Relaxed structures: Fm-3m Al(110) on Pmn21 AgCd2GaS4(100)

12 cells of Al(110) on 3 of AgCd2GaS4(100), with [1-1-1] along [010]; the film is strained by +1.8% and +0.2% in the plane and −0.5% along its normal. The learned potential PET-MAD placed the film on the substrate, for up to three pairs of terminations. DFT then relaxed up to 6 Å on each side of the interface, with the rest of the substrate held and the rest of the film rigid, and the same atoms of each slab alone.

The interface (Ag18Al108Cd36Ga18S72), relaxed in r2SCAN+rVV10:
252
Lattice="0 6.9023 0 -19.8274 0 0 0 0 50.4" pbc="T T F"
S -17.143 4.896 7.294
S -10.534 4.896 7.294
S -3.925 4.896 7.294
S -13.887 2.275 7.852
S -7.278 2.275 7.852
S -0.669 2.275 7.852
Cd -19.367 4.504 8.148
Cd -12.758 4.504 8.148
Cd -6.149 4.504 8.148
Cd -16.291 2.828 8.222
Cd -9.682 2.828 8.222
Cd -3.073 2.828 8.222
Ag -16.594 5.634 9.638
Ag -9.984 5.634 9.638
Ag -3.375 5.634 9.638
Ga -19.783 1.249 9.734
S -17.486 1.209 9.731
Ga -13.174 1.249 9.734
S -10.877 1.209 9.731
Ga -6.564 1.249 9.734
S -4.268 1.209 9.731
S -13.99 6.006 9.745
S -7.381 6.006 9.745
S -0.772 6.006 9.745
S -13.935 2.262 11.649
S -7.326 2.262 11.649
S -0.717 2.262 11.649
Cd -16.478 2.215 11.81
Cd -9.868 2.215 11.81
Cd -3.259 2.215 11.81
Cd -19.794 4.694 11.752
Cd -13.184 4.694 11.752
Cd -6.575 4.694 11.752
S -17.246 4.654 11.908
S -10.637 4.654 11.908
S -4.028 4.654 11.908
S -17.285 0.928 13.81
S -10.676 0.928 13.81
S -4.067 0.928 13.81
Ag -19.82 1.112 13.81
Ag -13.21 1.112 13.81
Ag -6.601 1.112 13.81
Ga -16.511 5.688 13.81
S -14.236 5.676 13.81
Ga -9.902 5.688 13.81
S -7.627 5.676 13.81
Ga -3.293 5.688 13.81
S -1.018 5.676 13.81
S -17.26 4.667 15.706
S -10.651 4.667 15.706
S -4.042 4.667 15.706
Cd -16.492 2.244 15.821
Cd -9.883 2.244 15.821
Cd -3.274 2.244 15.821
Cd -19.797 4.659 15.866
Cd -13.188 4.659 15.866
Cd -6.579 4.659 15.866
S -13.955 2.236 15.981
S -7.346 2.236 15.981
S -0.737 2.236 15.981
Ga -19.816 1.214 17.878
S -17.541 1.226 17.878
Ga -13.207 1.214 17.878
S -10.932 1.226 17.878
Ga -6.598 1.214 17.878
S -4.323 1.226 17.878
Ag -16.515 5.79 17.878
Ag -9.906 5.79 17.878
Ag -3.297 5.79 17.878
S -13.981 5.974 17.878
S -7.372 5.974 17.878
S -0.762 5.974 17.878
S -13.955 2.236 19.774
S -7.346 2.236 19.774
S -0.737 2.236 19.774
Cd -16.492 2.244 19.934
Cd -9.883 2.244 19.934
Cd -3.274 2.244 19.934
Cd -19.797 4.659 19.889
Cd -13.188 4.659 19.889
Cd -6.579 4.659 19.889
S -17.26 4.667 20.049
S -10.651 4.667 20.049
S -4.042 4.667 20.049
S -17.285 0.928 21.945
S -10.676 0.928 21.945
S -4.067 0.928 21.945
Ag -19.82 1.112 21.945
Ag -13.21 1.112 21.945
Ag -6.601 1.112 21.945
Ga -16.511 5.688 21.945
S -14.236 5.676 21.945
Ga -9.902 5.688 21.945
S -7.627 5.676 21.945
Ga -3.293 5.688 21.945
S -1.018 5.676 21.945
S -17.26 4.667 23.841
S -10.651 4.667 23.841
S -4.042 4.667 23.841
Cd -16.492 2.244 23.957
Cd -9.883 2.244 23.957
Cd -3.274 2.244 23.957
Cd -19.797 4.659 24.001
Cd -13.188 4.659 24.001
Cd -6.579 4.659 24.001
S -13.955 2.236 24.117
S -7.346 2.236 24.117
S -0.737 2.236 24.117
Ag -16.468 5.96 25.823
Ga -6.631 1.163 26.029
S -4.347 1.223 25.996
Ga -19.811 1.258 26.018
S -17.547 1.313 26.008
Ga -13.164 1.28 26.042
Ag -9.854 5.817 26.015
Ag -3.28 5.843 25.956
S -0.755 6.03 25.964
S -13.97 6.052 25.973
S -10.898 1.259 26.056
S -7.329 5.891 26.069
S -0.7 2.347 27.894
Cd -16.439 2.438 27.941
Cd -19.684 4.733 27.929
S -7.366 2.114 27.982
S -13.927 2.273 27.994
S -3.916 4.473 27.987
Cd -13.251 4.72 27.95
S -17.18 4.836 27.992
Cd -3.208 2.071 28.107
Cd -9.879 2.408 28.072
Cd -6.427 4.507 28.058
S -10.781 4.768 28.19
S -4.32 0.544 29.797
S -0.875 6.077 29.786
S -17.266 1.144 29.932
S -7.93 5.409 29.865
Ga -3.127 5.461 29.882
Ga -16.83 5.678 30.099
S -14.378 5.727 30.128
S -10.774 1.201 30.195
Ag -19.695 1.858 30.312
Ag -7.071 0.845 30.379
Ga -10.557 5.039 30.506
Ag -13.844 2.269 30.678
Al -16.382 2.226 31.869
Al -11.369 2.579 31.94
Al -13.065 4.699 31.915
Al -0.053 6.676 31.913
Al -9.683 0.236 32.019
Al -4.729 0.267 32.031
Al -7.958 4.724 32.005
Al -14.651 0.089 32.133
Al -1.572 2.335 32.118
Al -17.958 4.585 32.084
Al -6.393 2.538 32.156
Al -3.134 4.573 32.178
Al -7.258 0.18 33.342
Al -18.83 2.253 33.283
Al -13.861 2.41 33.339
Al -10.497 4.796 33.287
Al -17.148 0.018 33.385
Al -12.213 0.09 33.367
Al -8.912 2.501 33.388
Al -15.502 4.625 33.423
Al -0.63 4.566 33.446
Al -5.589 4.816 33.403
Al -2.323 0.044 33.455
Al -3.985 2.401 33.486
Al -16.3 2.33 34.745
Al -11.397 2.43 34.727
Al -12.998 4.677 34.741
Al -19.633 0.037 34.77
Al -14.672 0.063 34.824
Al -9.739 0.148 34.796
Al -4.788 0.116 34.844
Al -1.436 2.334 34.812
Al -6.472 2.424 34.81
Al -17.958 4.629 34.801
Al -8.101 4.772 34.786
Al -3.126 4.685 34.851
Al -17.153 0.075 36.135
Al -12.204 0.093 36.124
Al -7.264 0.108 36.144
Al -18.791 2.351 36.116
Al -8.932 2.431 36.14
Al -15.488 4.674 36.142
Al -10.566 4.7 36.119
Al -2.287 0.078 36.164
Al -13.844 2.395 36.15
Al -3.95 2.39 36.179
Al -5.616 4.703 36.152
Al -0.633 4.672 36.159
Al -19.644 0.085 37.545
Al -14.687 0.085 37.545
Al -9.73 0.085 37.545
Al -4.773 0.085 37.545
Al -16.339 2.386 37.545
Al -11.382 2.386 37.545
Al -6.426 2.386 37.545
Al -1.469 2.386 37.545
Al -17.991 4.687 37.545
Al -13.035 4.687 37.545
Al -8.078 4.687 37.545
Al -3.121 4.687 37.545
Al -17.167 0.083 38.975
Al -12.21 0.083 38.975
Al -7.253 0.083 38.975
Al -2.296 0.083 38.975
Al -18.819 2.384 38.975
Al -13.862 2.384 38.975
Al -8.905 2.384 38.975
Al -3.948 2.384 38.975
Al -15.514 4.684 38.975
Al -10.557 4.684 38.975
Al -5.601 4.684 38.975
Al -0.644 4.684 38.975
Al -19.644 0.082 40.332
Al -14.687 0.082 40.332
Al -9.73 0.082 40.332
Al -4.773 0.082 40.332
Al -16.339 2.382 40.332
Al -11.382 2.382 40.332
Al -6.425 2.382 40.332
Al -1.469 2.382 40.332
Al -17.991 4.683 40.332
Al -13.035 4.683 40.332
Al -8.078 4.683 40.332
Al -3.121 4.683 40.332
Al -17.165 0.08 41.8
Al -12.208 0.08 41.8
Al -7.252 0.08 41.8
Al -2.295 0.08 41.8
Al -18.818 2.38 41.8
Al -13.861 2.38 41.8
Al -8.904 2.38 41.8
Al -3.947 2.38 41.8
Al -15.513 4.681 41.8
Al -10.556 4.681 41.8
Al -5.599 4.681 41.8
Al -0.642 4.681 41.8
Al -19.641 0.077 43.091
Al -14.684 0.077 43.091
Al -9.728 0.077 43.091
Al -4.771 0.077 43.091
Al -16.337 2.378 43.091
Al -11.38 2.378 43.091
Al -6.423 2.378 43.091
Al -1.466 2.378 43.091
Al -17.989 4.679 43.091
Al -13.032 4.679 43.091
Al -8.075 4.679 43.091
Al -3.119 4.679 43.091

The strained slab of Fm-3m Al(110) alone (Al108), relaxed in r2SCAN+rVV10:
108
Lattice="0 6.9023 0 -19.8274 0 0 0 0 25.6" pbc="T T F"
Al -19.637 0.099 7.284
Al -14.68 0.099 7.284
Al -9.723 0.099 7.284
Al -4.767 0.099 7.284
Al -16.333 2.4 7.284
Al -11.376 2.4 7.284
Al -6.419 2.4 7.284
Al -1.462 2.4 7.284
Al -17.985 4.701 7.284
Al -13.028 4.701 7.284
Al -8.071 4.701 7.284
Al -3.114 4.701 7.284
Al -17.159 0.099 8.623
Al -12.202 0.099 8.623
Al -7.245 0.099 8.623
Al -2.288 0.099 8.623
Al -18.811 2.4 8.623
Al -13.854 2.4 8.623
Al -8.897 2.4 8.623
Al -3.94 2.4 8.623
Al -15.506 4.701 8.623
Al -10.549 4.701 8.623
Al -5.592 4.701 8.623
Al -0.636 4.701 8.623
Al -19.637 0.099 10.023
Al -14.68 0.099 10.023
Al -9.723 0.099 10.023
Al -4.766 0.099 10.023
Al -16.332 2.4 10.023
Al -11.375 2.4 10.023
Al -6.418 2.4 10.023
Al -1.462 2.4 10.023
Al -17.985 4.701 10.023
Al -13.028 4.701 10.023
Al -8.071 4.701 10.023
Al -3.114 4.701 10.023
Al -17.158 0.099 11.381
Al -12.201 0.099 11.381
Al -7.245 0.099 11.381
Al -2.288 0.099 11.381
Al -18.81 2.4 11.381
Al -13.854 2.4 11.381
Al -8.897 2.4 11.381
Al -3.94 2.4 11.381
Al -15.506 4.701 11.381
Al -10.549 4.701 11.381
Al -5.592 4.701 11.381
Al -0.635 4.701 11.381
Al -19.637 0.099 12.794
Al -14.68 0.099 12.794
Al -9.723 0.099 12.794
Al -4.766 0.099 12.794
Al -16.332 2.4 12.794
Al -11.375 2.4 12.794
Al -6.419 2.4 12.794
Al -1.462 2.4 12.794
Al -17.985 4.701 12.794
Al -13.028 4.701 12.794
Al -8.071 4.701 12.794
Al -3.114 4.701 12.794
Al -17.16 0.097 14.224
Al -12.203 0.097 14.224
Al -7.246 0.097 14.224
Al -2.289 0.097 14.224
Al -18.812 2.398 14.224
Al -13.855 2.398 14.224
Al -8.898 2.398 14.224
Al -3.941 2.398 14.224
Al -15.507 4.698 14.224
Al -10.55 4.698 14.224
Al -5.594 4.698 14.224
Al -0.637 4.698 14.224
Al -19.637 0.096 15.581
Al -14.68 0.096 15.581
Al -9.723 0.096 15.581
Al -4.766 0.096 15.581
Al -16.332 2.396 15.581
Al -11.375 2.396 15.581
Al -6.418 2.396 15.581
Al -1.462 2.396 15.581
Al -17.985 4.697 15.581
Al -13.028 4.697 15.581
Al -8.071 4.697 15.581
Al -3.114 4.697 15.581
Al -17.158 0.094 17.049
Al -12.201 0.094 17.049
Al -7.245 0.094 17.049
Al -2.288 0.094 17.049
Al -18.811 2.394 17.049
Al -13.854 2.394 17.049
Al -8.897 2.394 17.049
Al -3.94 2.394 17.049
Al -15.506 4.695 17.049
Al -10.549 4.695 17.049
Al -5.592 4.695 17.049
Al -0.636 4.695 17.049
Al -19.634 0.091 18.34
Al -14.678 0.091 18.34
Al -9.721 0.091 18.34
Al -4.764 0.091 18.34
Al -16.33 2.392 18.34
Al -11.373 2.392 18.34
Al -6.416 2.392 18.34
Al -1.459 2.392 18.34
Al -17.982 4.693 18.34
Al -13.025 4.693 18.34
Al -8.068 4.693 18.34
Al -3.112 4.693 18.34

The interface (Ag18Al108Cd36Ga18S72), relaxed in r2SCAN+rVV10:
252
Lattice="0 6.9023 0 -19.8274 0 0 0 0 50.4" pbc="T T F"
S -17.567 1.436 7.309
S -10.958 1.436 7.309
S -4.349 1.436 7.309
S -13.917 5.937 7.406
S -7.308 5.937 7.406
S -0.699 5.937 7.406
Ga -19.545 0.88 8.037
Ga -12.935 0.88 8.037
Ga -6.326 0.88 8.037
Ag -16.299 6.31 8.018
Ag -9.69 6.31 8.018
Ag -3.08 6.31 8.018
Cd -19.796 4.655 9.439
Cd -13.187 4.655 9.439
Cd -6.578 4.655 9.439
Cd -16.528 2.227 9.462
S -13.964 2.232 9.489
Cd -9.919 2.227 9.462
S -7.355 2.232 9.489
Cd -3.31 2.227 9.462
S -0.746 2.232 9.489
S -17.255 4.667 9.692
S -10.646 4.667 9.692
S -4.037 4.667 9.692
S -17.244 0.946 11.559
S -10.635 0.946 11.559
S -4.026 0.946 11.559
S -14.228 5.622 11.562
S -7.619 5.622 11.562
S -1.01 5.622 11.562
Ga -16.508 5.684 11.586
Ga -9.899 5.684 11.586
Ga -3.289 5.684 11.586
Ag -19.781 1.029 11.651
Ag -13.172 1.029 11.651
Ag -6.563 1.029 11.651
S -17.26 4.667 13.477
S -10.651 4.667 13.477
S -4.042 4.667 13.477
Cd -16.492 2.244 13.592
Cd -9.883 2.244 13.592
Cd -3.274 2.244 13.592
Cd -19.797 4.659 13.637
Cd -13.188 4.659 13.637
Cd -6.579 4.659 13.637
S -13.955 2.236 13.752
S -7.346 2.236 13.752
S -0.737 2.236 13.752
Ga -19.816 1.214 15.648
S -17.541 1.226 15.648
Ga -13.207 1.214 15.648
S -10.932 1.226 15.648
Ga -6.598 1.214 15.648
S -4.323 1.226 15.648
Ag -16.515 5.79 15.648
Ag -9.906 5.79 15.648
Ag -3.297 5.79 15.648
S -13.981 5.974 15.648
S -7.372 5.974 15.648
S -0.762 5.974 15.648
S -13.955 2.236 17.544
S -7.346 2.236 17.544
S -0.737 2.236 17.544
Cd -16.492 2.244 17.704
Cd -9.883 2.244 17.704
Cd -3.274 2.244 17.704
Cd -19.797 4.659 17.66
Cd -13.188 4.659 17.66
Cd -6.579 4.659 17.66
S -17.26 4.667 17.82
S -10.651 4.667 17.82
S -4.042 4.667 17.82
S -17.285 0.928 19.716
S -10.676 0.928 19.716
S -4.067 0.928 19.716
Ag -19.82 1.112 19.716
Ag -13.21 1.112 19.716
Ag -6.601 1.112 19.716
Ga -16.511 5.688 19.716
S -14.236 5.676 19.716
Ga -9.902 5.688 19.716
S -7.627 5.676 19.716
Ga -3.293 5.688 19.716
S -1.018 5.676 19.716
S -17.26 4.667 21.612
S -10.651 4.667 21.612
S -4.042 4.667 21.612
Cd -16.492 2.244 21.727
Cd -9.883 2.244 21.727
Cd -3.274 2.244 21.727
Cd -19.797 4.659 21.772
Cd -13.188 4.659 21.772
Cd -6.579 4.659 21.772
S -13.955 2.236 21.887
S -7.346 2.236 21.887
S -0.737 2.236 21.887
Ga -19.816 1.214 23.783
S -17.541 1.226 23.783
Ga -13.207 1.214 23.783
S -10.932 1.226 23.783
Ga -6.598 1.214 23.783
S -4.323 1.226 23.783
Ag -16.515 5.79 23.783
Ag -9.906 5.79 23.783
Ag -3.297 5.79 23.783
S -13.981 5.974 23.783
S -7.372 5.974 23.783
S -0.762 5.974 23.783
S -0.758 2.196 25.667
S -13.95 2.268 25.67
S -7.343 2.259 25.671
Cd -16.468 2.34 25.779
Cd -9.868 2.265 25.828
Cd -19.816 4.613 25.76
Cd -13.153 4.682 25.807
Cd -6.556 4.67 25.786
Cd -3.288 2.049 25.935
S -4.02 4.486 25.888
S -17.295 4.727 25.939
S -10.642 4.684 25.954
Ag -19.749 0.811 27.597
S -7.675 5.83 27.734
S -10.788 0.978 27.791
S -17.234 1.075 27.828
Ga -3.232 5.381 27.819
Ga -16.538 5.821 27.78
Ga -9.948 5.764 27.845
S -4.051 0.609 27.872
Ag -13.328 1.1 27.872
Ag -6.512 1.206 27.868
S -0.974 5.441 27.91
S -14.284 5.638 27.868
S -4.02 4.066 29.543
S -10.972 4.697 29.603
S -17.35 4.839 29.696
Cd -6.52 4.808 29.697
S -0.604 1.846 29.85
Cd -10.132 2.25 29.868
S -7.53 2.456 29.85
Cd -3.11 1.381 30.08
Cd -16.87 2.071 30.138
Cd -0.22 4.42 30.135
S -14.056 2.13 30.166
Cd -13.865 5.317 30.329
Al -11.315 5.415 31.846
Al -16.48 5.539 31.833
Al -19.804 1.084 31.924
Al -3.342 3.65 31.855
Al -14.797 0.809 31.951
Al -13.046 3.128 32.045
Al -7.982 3.159 31.976
Al -9.836 0.827 32.131
Al -4.903 1.061 32.082
Al -1.578 5.713 32.121
Al -6.479 5.702 32.157
Al -18.102 3.275 32.253
Al -17.239 0.937 33.257
Al -10.604 3.181 33.318
Al -13.902 5.467 33.254
Al -18.887 5.652 33.333
Al -12.311 0.819 33.36
Al -2.368 1.114 33.37
Al -15.591 3.269 33.373
Al -5.629 3.334 33.42
Al -0.769 3.349 33.383
Al -8.965 5.458 33.358
Al -4.009 5.701 33.436
Al -7.363 0.97 33.463
Al -14.774 0.932 34.724
Al -11.487 5.488 34.734
Al -16.369 5.584 34.719
Al -9.845 0.926 34.793
Al -19.688 1.027 34.77
Al -4.82 1.031 34.799
Al -13.109 3.215 34.771
Al -8.148 3.246 34.804
Al -18.05 3.276 34.834
Al -3.189 3.331 34.782
Al -6.509 5.583 34.818
Al -1.5 5.63 34.792
Al -12.308 0.931 36.113
Al -17.218 0.96 36.103
Al -2.342 1.004 36.128
Al -15.563 3.268 36.112
Al -10.636 3.254 36.111
Al -5.67 3.28 36.143
Al -0.702 3.291 36.133
Al -18.857 5.599 36.114
Al -13.937 5.555 36.112
Al -8.993 5.557 36.127
Al -7.328 0.969 36.155
Al -4.005 5.598 36.156
Al -19.711 0.974 37.532
Al -14.754 0.974 37.532
Al -9.798 0.974 37.532
Al -4.841 0.974 37.532
Al -18.059 3.275 37.532
Al -13.102 3.275 37.532
Al -8.145 3.275 37.532
Al -3.188 3.275 37.532
Al -16.407 5.576 37.532
Al -11.45 5.576 37.532
Al -6.493 5.576 37.532
Al -1.536 5.576 37.532
Al -17.232 0.971 38.961
Al -12.275 0.971 38.961
Al -7.318 0.971 38.961
Al -2.361 0.971 38.961
Al -15.579 3.272 38.961
Al -10.623 3.272 38.961
Al -5.666 3.272 38.961
Al -0.709 3.272 38.961
Al -18.884 5.573 38.961
Al -13.927 5.573 38.961
Al -8.97 5.573 38.961
Al -4.013 5.573 38.961
Al -19.711 0.97 40.318
Al -14.755 0.97 40.318
Al -9.798 0.97 40.318
Al -4.841 0.97 40.318
Al -18.059 3.271 40.318
Al -13.102 3.271 40.318
Al -8.146 3.271 40.318
Al -3.189 3.271 40.318
Al -16.407 5.572 40.318
Al -11.45 5.572 40.318
Al -6.493 5.572 40.318
Al -1.536 5.572 40.318
Al -17.233 0.968 41.786
Al -12.276 0.968 41.786
Al -7.319 0.968 41.786
Al -2.362 0.968 41.786
Al -15.581 3.269 41.786
Al -10.624 3.269 41.786
Al -5.667 3.269 41.786
Al -0.71 3.269 41.786
Al -18.885 5.57 41.786
Al -13.928 5.57 41.786
Al -8.972 5.57 41.786
Al -4.015 5.57 41.786
Al -19.714 0.966 43.078
Al -14.757 0.966 43.078
Al -9.8 0.966 43.078
Al -4.843 0.966 43.078
Al -18.061 3.267 43.078
Al -13.105 3.267 43.078
Al -8.148 3.267 43.078
Al -3.191 3.267 43.078
Al -16.409 5.568 43.078
Al -11.452 5.568 43.078
Al -6.496 5.568 43.078
Al -1.539 5.568 43.078
